Relaxed structures from a DFT study of a Ga dangling bond (backed by three N) near the interface of Si3N4 on the polar faces of Al0.25Ga0.75N

They can include metastable forms and reference structures, such as a clean host or a free molecule. Learned potentials proposed many of the starting structures, and made any amorphous part.

A periodic cell (Al40Ga110H41N292Si100, charge -1), relaxed in HSE06:
583
Lattice="11.0371 11.4701 0 -11.9201 11.4701 0 -0.3003 -0.2072 23.7841" pbc="T T T"
H -4.171 10.314 0.014
H 7.305 10.32 0.021
N 0.036 6.634 0.532
N -1.722 12.671 0.47
N 9.754 12.674 0.478
N -0.404 18.101 0.533
N -2.307 4.413 0.678
N -2.749 15.876 0.671
N 0.748 3.526 0.837
N 2.123 8.9 0.845
N -0.916 9.682 0.826
N -7.174 11.076 0.765
N 4.305 11.075 0.769
N -4.928 13.449 0.797
N 6.55 13.451 0.803
N -8.089 14.188 0.824
N 3.389 14.184 0.83
N 0.309 14.992 0.833
N -5.829 16.495 0.753
N 5.646 16.499 0.764
N 1.68 20.372 0.847
N -1.357 21.154 0.83
N -3.175 7.376 0.918
N -6.236 8.044 0.914
N 5.245 8.041 0.912
N -3.614 18.843 0.919
N 3.099 5.807 0.96
N -4.007 10.421 1.003
N 7.472 10.421 1.01
N -10.285 11.889 0.959
N 1.195 11.886 0.957
N 2.657 17.278 0.964
Ga -3.177 13.967 1.241
Ga 8.302 13.971 1.246
Ga -1.34 7.86 1.333
Al -2.227 10.971 1.318
Al 9.252 10.972 1.325
Ga -1.779 19.329 1.335
Al 0.406 1.682 1.358
Ga -0.528 4.875 1.394
Ga -3.647 5.577 1.442
Al 4.765 6.266 1.448
Ga 1.786 7.05 1.372
Al 0.838 10.19 1.423
Ga -5.383 11.743 1.418
Ga 6.096 11.744 1.422
Ga -8.556 12.366 1.431
Ga 2.921 12.363 1.435
Al -0.037 13.149 1.354
Ga -6.233 14.661 1.392
Ga 5.244 14.663 1.395
Ga -0.971 16.342 1.389
Ga -4.087 17.042 1.437
Ga 1.344 18.523 1.375
Al 0.397 21.663 1.427
Ga 2.579 4.094 1.455
Ga -4.492 8.634 1.544
Ga 6.988 8.631 1.544
Ga -7.579 9.333 1.496
Ga 3.901 9.328 1.495
Ga 2.136 15.565 1.455
Al 4.321 17.741 1.454
N -2.251 10.939 3.234
N 9.23 10.939 3.24
N -3.128 13.986 3.249
N 0.359 1.758 3.275
N -2.685 2.517 3.254
N -0.514 4.848 3.308
N -1.376 7.843 3.293
N 0.862 10.076 3.33
N -0.083 13.228 3.27
N -0.956 16.318 3.303
N -1.817 19.314 3.295
N 0.421 21.549 3.333
N 2.576 4.055 3.403
N -3.653 5.55 3.365
N -6.652 6.332 3.374
N 4.828 6.328 3.37
N 1.733 7.113 3.369
N -7.581 9.324 3.421
N 3.898 9.321 3.419
N -5.393 11.676 3.366
N 6.086 11.675 3.37
N -8.425 12.427 3.379
N 3.053 12.426 3.381
N -6.258 14.792 3.351
N 5.22 14.793 3.355
N 2.134 15.526 3.402
N -4.094 17.018 3.361
N 1.291 18.586 3.372
N -4.53 8.616 3.451
N 6.949 8.614 3.452
Ga -1.378 1.245 3.946
Al 3.042 5.829 3.92
Ga -0.932 9.649 3.933
Ga -10.23 11.92 3.921
Ga 1.245 11.918 3.917
Ga -1.822 12.714 3.942
Ga -4.922 13.484 3.928
Ga 6.557 13.484 3.927
Ga -2.717 15.757 3.949
Al 2.6 17.301 3.919
Ga -1.37 21.119 3.937
Ga 0.805 3.522 3.969
Ga -2.275 4.289 3.951
Ga -0.033 6.609 3.994
Ga -3.148 7.345 3.979
Al -6.262 8.082 4.017
Al 5.217 8.077 4.014
Al 2.139 8.854 3.998
Ga -4.025 10.438 3.972
Ga 7.454 10.435 3.972
Ga -7.132 11.147 4.038
Ga 4.345 11.143 4.035
Ga -8.015 14.226 3.99
Ga 3.462 14.226 3.988
Ga 0.361 14.992 3.964
Al -5.831 16.525 3.974
Al 5.647 16.528 3.974
Ga -0.474 18.078 3.993
Ga -3.589 18.811 3.978
Al 1.699 20.327 4.002
N 3.001 5.841 5.847
N 2.559 17.315 5.846
N -1.376 1.228 5.898
N 0.778 3.544 5.923
N -2.225 4.301 5.9
N -5.37 5.044 5.858
N -0.031 6.559 5.942
N -3.142 7.363 5.914
N -6.285 8.132 5.895
N 5.195 8.128 5.892
N -9.312 8.856 5.903
N 2.165 8.852 5.898
N -0.942 9.653 5.881
N -4.055 10.458 5.921
N 7.426 10.455 5.922
N -10.22 11.933 5.894
N 1.254 11.931 5.889
N -1.821 12.698 5.891
N -4.93 13.429 5.898
N 6.549 13.428 5.899
N -8.022 14.22 5.93
N 3.455 14.221 5.928
N 0.335 15.015 5.917
N -2.666 15.771 5.897
N -5.811 16.511 5.858
N -0.47 18.03 5.941
N -3.582 18.83 5.912
N -1.379 21.123 5.888
N -7.107 11.132 5.986
N 4.371 11.129 5.984
Ga -2.713 2.499 6.514
Ga 2.575 4.049 6.529
Al -0.493 4.802 6.526
Ga -3.603 5.56 6.499
Ga -6.703 6.323 6.516
Ga 4.777 6.317 6.517
Al 1.724 7.093 6.492
Ga -1.364 7.877 6.538
Ga -4.501 8.649 6.51
Ga 6.978 8.643 6.506
Al -7.58 9.37 6.532
Al 3.896 9.363 6.524
Ga -2.267 10.919 6.548
Ga 9.214 10.917 6.547
Al -5.37 11.687 6.541
Al 6.108 11.683 6.532
Ga -3.157 13.968 6.516
Ga -6.249 14.727 6.542
Ga 5.229 14.73 6.532
Ga 2.129 15.523 6.522
Al -0.935 16.272 6.524
Ga -4.045 17.027 6.5
Al 1.283 18.567 6.493
Ga -1.805 19.344 6.536
Ga 0.392 1.736 6.568
Ga 0.831 10.147 6.551
Ga -10.642 10.152 6.56
Ga -8.462 12.436 6.577
Ga 3.012 12.434 6.563
Ga -0.056 13.209 6.559
N -0.486 4.79 8.419
N -3.649 5.555 8.432
N 1.728 7.094 8.379
N 6.948 8.625 8.448
N -7.552 9.336 8.42
N 3.924 9.327 8.412
N -5.38 11.692 8.442
N 6.098 11.685 8.434
N -0.924 16.262 8.417
N -4.09 17.023 8.432
N 1.289 18.57 8.381
N 0.427 1.696 8.539
N -2.717 2.502 8.455
N 2.617 4.003 8.488
N -6.649 6.317 8.473
N 4.83 6.313 8.474
N -1.371 7.915 8.476
N -4.531 8.632 8.451
N -10.626 10.2 8.534
N 0.846 10.191 8.521
N -2.267 10.917 8.494
N 9.214 10.915 8.497
N -8.489 12.471 8.534
N 2.985 12.471 8.523
N -0.021 13.172 8.525
N -3.158 13.973 8.452
N -6.287 14.752 8.496
N 5.194 14.754 8.488
N 2.173 15.479 8.48
N -1.812 19.383 8.475
Ga -2.278 4.312 9.031
Ga -0.038 6.605 9.027
Ga -3.164 7.364 9.019
Al -6.253 8.094 9.033
Al 5.225 8.086 9.031
Ga -2.718 15.779 9.033
Ga -0.476 18.074 9.027
Ga -3.603 18.827 9.021
Ga -1.385 1.236 9.113
Ga 0.847 3.517 9.136
Al -5.369 5.035 9.051
Ga 3.024 5.813 9.092
Ga -9.318 8.861 9.117
Ga 2.154 8.856 9.111
Ga -4.05 10.417 9.101
Ga 7.429 10.406 9.087
Ga -7.16 11.141 9.095
Ga 4.312 11.131 9.064
Ga -1.831 12.705 9.12
Ga -4.932 13.474 9.112
Ga 6.543 13.468 9.091
Al -8.016 14.222 9.131
Al 3.459 14.228 9.101
Ga 0.404 14.986 9.134
Al -5.81 16.499 9.06
Ga 2.583 17.288 9.091
Ga -0.923 9.702 9.205
Al -10.182 11.93 9.202
Al 1.278 11.924 9.167
Ga -1.356 21.166 9.196
N -5.348 4.999 10.943
N -0.02 6.643 10.948
N -3.137 7.384 10.923
N -6.267 8.082 10.916
N 5.213 8.082 10.916
N -2.716 15.789 10.95
N -5.786 16.469 10.946
N -0.454 18.118 10.947
N -3.573 18.85 10.927
N -2.285 4.313 10.952
N 2.964 5.842 11.035
N 7.432 10.407 11.048
N -7.2 11.047 11.028
N 4.268 11.043 11.002
N -8.015 14.229 11.024
N 3.467 14.233 10.998
N 2.527 17.315 11.036
N -1.407 1.294 11.054
N 0.815 3.499 11.126
N -9.298 8.811 11.082
N 2.178 8.804 11.076
N -4.047 10.417 11.056
N -10.206 11.935 11.137
N 1.253 11.921 11.086
N -1.84 12.765 11.051
N 6.599 13.446 11.059
N -4.862 13.46 11.071
N 0.387 14.97 11.127
N -0.926 9.763 11.217
N -1.359 21.228 11.211
Ga -0.512 4.868 11.527
Ga -0.947 16.339 11.53
Al -2.691 2.579 11.576
Ga -3.618 5.626 11.584
Ga -6.692 6.273 11.559
Ga 4.786 6.263 11.558
Ga -1.383 7.908 11.603
Ga -4.496 8.606 11.57
Ga 6.984 8.589 11.568
Al -7.545 9.268 11.603
Al 3.927 9.259 11.602
Ga -5.44 11.649 11.626
Ga 6.025 11.633 11.591
Al -3.111 14.052 11.601
Ga 5.232 14.698 11.626
Ga -4.056 17.083 11.591
Ga -1.819 19.371 11.606
Al 0.357 1.713 11.656
Al 1.667 7.069 11.675
Ga 3.037 12.435 11.701
Al -0.084 13.179 11.652
Ga -6.237 14.697 11.678
Al 1.232 18.546 11.677
Ga 2.605 4.053 11.779
Ga -2.364 11.047 11.82
Ga 9.132 11.026 11.753
Ga 2.171 15.53 11.78
Ga -10.531 10.123 11.876
Ga 0.938 10.116 11.865
Ga -8.416 12.446 11.853
H 0.21 1.523 13.231
H -0.155 12.972 13.229
H 3.289 12.599 13.286
N -2.547 2.944 13.383
N -4.514 8.249 13.438
N 5.649 11.483 13.422
N -2.866 14.426 13.383
N -1.104 16.698 13.447
N -0.691 5.198 13.451
N -3.406 5.765 13.496
N -6.464 6.104 13.454
N 5 6.089 13.453
N 1.379 7.155 13.546
N -1.5 7.809 13.491
N 6.976 8.266 13.454
N -5.853 11.589 13.454
N -3.825 17.238 13.499
N 0.955 18.636 13.547
N -1.929 19.299 13.5
N -7.431 8.693 13.555
N 4.056 8.675 13.552
N 2.546 15.747 13.65
N 2.917 4.287 13.653
N -6.478 14.551 13.692
N 5.147 14.604 13.724
N -9.933 9.838 13.827
N 1.582 9.828 13.81
N -2.932 11.51 13.777
N 8.568 11.473 13.804
H -0.029 4.532 13.877
Si -2.332 4.565 13.928
H 4.263 9.606 13.945
H 6.122 14.843 13.934
Si -2.74 16.038 13.931
H -0.435 16.034 13.868
Si -3.099 7.414 14.003
Si -5.998 7.616 14.039
Si 5.485 7.592 14.039
H -7.207 9.612 13.964
Si -7.136 12.594 14.025
Si -3.522 18.875 14.008
Si -0.229 6.84 14.111
H -5.54 14.49 14.109
Si -0.652 18.324 14.113
Si -7.374 16.083 14.187
Si 4.138 16.121 14.211
H 0.418 2.644 14.31
Si 2.38 8.338 14.309
H -2.256 10.971 14.349
H 0.051 14.145 14.294
Si 1.935 19.829 14.318
H 9.3 10.975 14.359
Si 5.159 12.815 14.449
Si 6.947 11.185 14.487
Si -4.593 11.463 14.59
Si -2.996 13.232 14.613
Si 8.381 13.195 14.564
N 0.52 3.393 15.004
N 0.163 14.907 14.972
Si 2.142 3.905 15.112
Si -10.63 10.595 15.12
Si 0.914 10.6 15.11
N 6.808 12.851 15.15
Si 1.772 15.392 15.115
N -4.457 12.962 15.334
N -10.49 12.274 15.386
N 1.124 12.267 15.382
N -0.783 10.659 15.535
N -2.292 4.319 15.596
N -2.646 15.809 15.595
N -1.298 22.092 15.554
N -5.808 7.674 15.75
N -3.036 7.895 15.701
N -4.989 10.226 15.723
N -7.476 11.824 15.682
N -8.625 14.169 15.684
N 2.957 14.214 15.704
N -3.456 19.319 15.717
N -1.42 1.839 15.78
N 5.689 7.639 15.752
N 6.586 10.171 15.788
N 4.227 11.935 15.775
N -1.695 13.344 15.775
N -0.409 6.79 15.862
N -7.245 16.259 15.923
N 4.283 16.305 15.948
N -0.812 18.28 15.871
Si -0.884 3.458 16.028
N 2.808 8.038 16
N -8.687 8.061 16.009
Si -1.23 14.957 16.015
Si -0.166 0.787 16.148
Si -0.486 12.277 16.148
Si 2.606 12.654 16.146
H -2.451 5.113 16.2
Si -4.476 8.659 16.244
Si -9.009 12.626 16.17
H -2.842 16.577 16.218
N 1.531 16.741 16.249
N 1.928 5.248 16.252
Si 7.032 8.579 16.288
Si -1.7 7.596 16.736
Si 4.369 7.913 16.739
N 1.293 10.01 16.747
Si -6.293 10.871 16.718
Si -7.119 7.945 16.75
N -10.223 10.03 16.759
Si 5.27 10.855 16.778
H -5.57 13.45 16.804
Si -7.424 14.758 16.791
Si 4.111 14.816 16.842
Si -2.113 19.049 16.751
H 5.975 13.51 16.924
Si 3.436 5.366 17.039
Si 0.474 5.753 17
Si 0.074 17.239 17.004
Si -0.357 10.191 17.146
Si 3.019 16.867 17.055
Si -0.834 21.66 17.169
Si -8.99 9.168 17.446
Si 2.513 9.15 17.443
N -7.264 9.577 17.402
N 4.246 9.561 17.378
N -0.432 4.215 17.469
N -6.298 13.731 17.497
N -0.808 15.704 17.47
N 5.259 13.826 17.582
H -4.685 6.05 17.687
H -5.108 17.522 17.693
N -1.185 8.915 17.782
N -9.401 12.825 17.813
N 2.159 12.836 17.788
N -1.635 20.374 17.812
N -0.187 0.305 17.871
N -2.095 6.44 17.93
N 4.048 6.68 17.937
N -0.555 11.768 17.873
N -2.515 17.896 17.943
N 3.484 3.974 18.032
N -4.411 8.788 17.974
N 7.076 8.763 18.006
N -5.119 11.568 18.003
N 6.401 11.584 18.036
N 3.616 18.178 17.951
N 3.071 15.479 18.06
H -9.958 12.099 18.233
H 1.579 12.108 18.177
H -3.076 13.603 18.343
N 0.59 6.749 18.434
N 0.165 18.224 18.447
H 8.295 13.618 18.523
Si -3.564 6 18.638
Si -3.988 17.46 18.647
Si -4.133 10.372 18.702
Si 7.36 10.351 18.735
Si -9.279 14.207 18.8
Si 2.24 14.208 18.795
Si -1.429 3.895 18.91
N -2.255 13.68 18.942
Si -1.845 15.365 18.889
N -1.846 2.212 18.995
Si -6.027 12.735 18.954
Si 5.465 12.75 19.012
N -3.134 4.44 19.197
Si -0.928 6.524 19.214
N 2.106 8.84 19.182
N -9.385 8.852 19.19
N -3.56 15.897 19.19
Si -1.351 17.982 19.227
N -2.517 10.683 19.335
Si -1.553 12.156 19.259
Si 9.899 12.153 19.293
N 8.961 10.665 19.377
Si -4.988 8.142 19.538
Si -1.386 9.307 19.475
Si -1.822 20.762 19.507
Si 6.492 8.116 19.565
Si 4.262 6.273 19.658
Si 3.83 17.76 19.671
N 1.264 3.036 19.826
Si 1.59 7.263 19.78
N -6.962 11.416 19.802
N 4.537 11.406 19.812
N 0.868 14.507 19.825
Si 1.159 18.742 19.793
N -0.565 4.992 19.931
N -0.988 16.448 19.934
N -8.158 13.782 20.003
N 3.373 13.766 19.984
N -6.507 16.378 20.015
N 4.978 16.381 20.034
N 2.549 5.856 20.116
N -3.994 6.877 20.084
N -6.59 7.937 20.112
N 4.883 7.919 20.111
N 2.122 17.338 20.13
N -4.427 18.327 20.099
N -1.594 7.783 20.162
N 6.628 9.743 20.172
N -4.848 9.765 20.153
N -5.553 13.956 20.166
N 5.954 13.959 20.227
N -2.026 19.235 20.18
Si -4.38 4.063 20.293
Si -4.82 15.509 20.269
N -0.035 9.891 20.431
Si -9.77 10.065 20.432
Si 1.71 10.062 20.416
N -9.798 11.789 20.373
N 1.694 11.79 20.358
Si 1.104 4.663 20.465
Si 0.686 16.133 20.466
N -0.479 21.357 20.457
Si 4.776 9.736 20.649
Si -6.704 9.754 20.637
Si -7.041 14.839 20.589
Si 4.452 14.84 20.615
Si -8.163 12.213 20.651
Si 3.327 12.202 20.652
Si 1.115 1.604 20.91
H -0.389 10.705 20.945
Si 0.685 13.073 20.898
N -0.503 0.935 21.009
N -0.937 12.414 20.986
H -0.835 22.173 20.968
Si -2.802 7.382 21.307
H 0.14 8.224 21.339
Si -3.236 18.835 21.32
N 0.686 7.365 21.395
N 0.252 18.832 21.408
H -0.294 19.692 21.358
N -8.345 9.887 21.52
N 3.134 9.888 21.514
Si -4.226 10.096 21.751
Si 7.254 10.082 21.767
N -4.138 4.329 22.034
N -3.549 11.748 22.017
N 7.925 11.738 22.031
N -4.574 15.769 22.015
N 0.758 4.833 22.181
N -1.947 6.037 22.211
N -3.291 8.747 22.168
N 8.19 8.732 22.177
N -5.952 10.157 22.242
N 0.33 16.297 22.182
N -2.382 17.492 22.215
N 5.524 10.141 22.254
H -4.351 12.292 22.349
N -7.861 12.41 22.33
N 3.622 12.408 22.331
N -7.407 15.109 22.256
N 4.063 15.112 22.271
Si -1.676 1.254 22.383
N 1.659 2.303 22.396
N -1.379 3.035 22.387
H -6.027 6.141 22.395
H 5.48 6.132 22.381
H 7.119 12.283 22.354
Si -2.11 12.723 22.367
N 1.222 13.764 22.392
N -1.812 14.501 22.38
Si -0.181 6.244 22.488
Si -0.615 17.705 22.493
Si -2.528 4.41 22.688
Si -2.967 15.866 22.679
Si -7.431 10.828 22.797
Si 4.047 10.824 22.802
Si -6.153 16.209 22.779
Si 5.315 16.222 22.792
Si 0.361 3.353 22.897
Si -8.501 13.886 22.885
Si 2.976 13.88 22.892
Si -0.075 14.817 22.892
H 1.89 8.682 23.609
H -1.264 9.458 23.588
H 1.448 20.155 23.612
H -1.702 20.931 23.593
H -3.527 7.331 23.692
H -6.506 7.89 23.68
H 4.976 7.888 23.678
H -3.966 18.804 23.694
